Relaxed crystal structures

Co2AlSi3 (Pn-3m), relaxed in r2SCAN:
{"group": "Pn-3m", "origin": 2, "cell": {"a": 5.384}, "sites": [["Co", "4b", 0, 0, 0], ["Al", "2a", 0.25, 0.25, 0.25], ["Si", "6d", 0.25, 0.75, 0.75]]}

Ti2Co2AlSi (P21/m), relaxed in r2SCAN:
{"group": "P2_1/m", "cell": {"a": 6.076, "b": 3.911, "c": 6.825, "beta": 89.22}, "sites": [["Ti", "2e", -0.0002, 0.25, 0.7214], ["Ti", "2e", 0.4954, 0.25, 0.7955], ["Co", "2e", 0.1521, 0.25, 0.0613], ["Co", "2e", 0.6574, 0.25, 0.4286], ["Si", "2e", 0.774, 0.25, 0.105], ["Al", "2e", 0.2718, 0.25, 0.3979]]}

Ti6Ru3ZnAl2 (I4/mmm), relaxed in r2SCAN:
{"group": "I4/mmm", "cell": {"a": 4.385, "c": 18.817}, "sites": [["Zn", "2a", 0, 0, 0], ["Al", "4e", 0, 0, 0.3343], ["Ru", "2b", 0, 0, 0.5], ["Ru", "4e", 0, 0, 0.168], ["Ti", "4d", 0, 0.5, 0.25], ["Ti", "8g", 0, 0.5, 0.0809]]}

Ti2RuAl (Fm-3m), relaxed in r2SCAN:
{"group": "Fm-3m", "cell": {"a": 6.233}, "sites": [["Ti", "8c", 0.25, 0.25, 0.25], ["Ru", "4a", 0, 0, 0], ["Al", "4b", 0.5, 0.5, 0.5]]}

Zr2Mn2FeAl (Cmcm), relaxed in r2SCAN:
{"group": "Cmcm", "cell": {"a": 5.274, "b": 8.986, "c": 8.334}, "sites": [["Zr", "8f", 0, 0.3335, 0.0554], ["Al", "4a", 0, 0, 0], ["Fe", "4c", 0, 0.8234, 0.25], ["Mn", "8g", 0.2555, 0.0836, 0.25]]}

Sc2Fe2RuAl (Cmcm), relaxed in r2SCAN:
{"group": "Cmcm", "cell": {"a": 5.084, "b": 9.053, "c": 8.181}, "sites": [["Sc", "8f", 0, 0.3343, 0.0647], ["Al", "4a", 0, 0, 0], ["Ru", "4c", 0, 0.8263, 0.25], ["Fe", "8g", 0.2582, 0.0847, 0.25]]}

Sc2FeRu2Al (Cmcm), relaxed in r2SCAN:
{"group": "Cmcm", "cell": {"a": 5.317, "b": 8.78, "c": 8.211}, "sites": [["Sc", "8f", 0, 0.3324, 0.0652], ["Al", "4a", 0, 0, 0], ["Fe", "4c", 0, 0.8277, 0.25], ["Ru", "8g", 0.258, 0.0848, 0.25]]}

Sc2Fe2RuAl (C2/m), relaxed in r2SCAN:
{"group": "C2/m", "cell": {"a": 8.793, "b": 5.054, "c": 5.116, "beta": 123.79}, "sites": [["Al", "2a", 0, 0, 0], ["Ru", "2c", 0, 0, 0.5], ["Fe", "4e", 0.25, 0.25, 0], ["Sc", "4i", 0.6232, 0, 0.3779]]}

Sc2Fe2RuAl (Cmcm), relaxed in r2SCAN:
{"group": "Cmcm", "cell": {"a": 5.066, "b": 8.977, "c": 8.338}, "sites": [["Sc", "8f", 0, 0.3363, 0.0612], ["Ru", "4a", 0, 0, 0], ["Al", "4c", 0, 0.826, 0.25], ["Fe", "8g", 0.2592, 0.0766, 0.25]]}
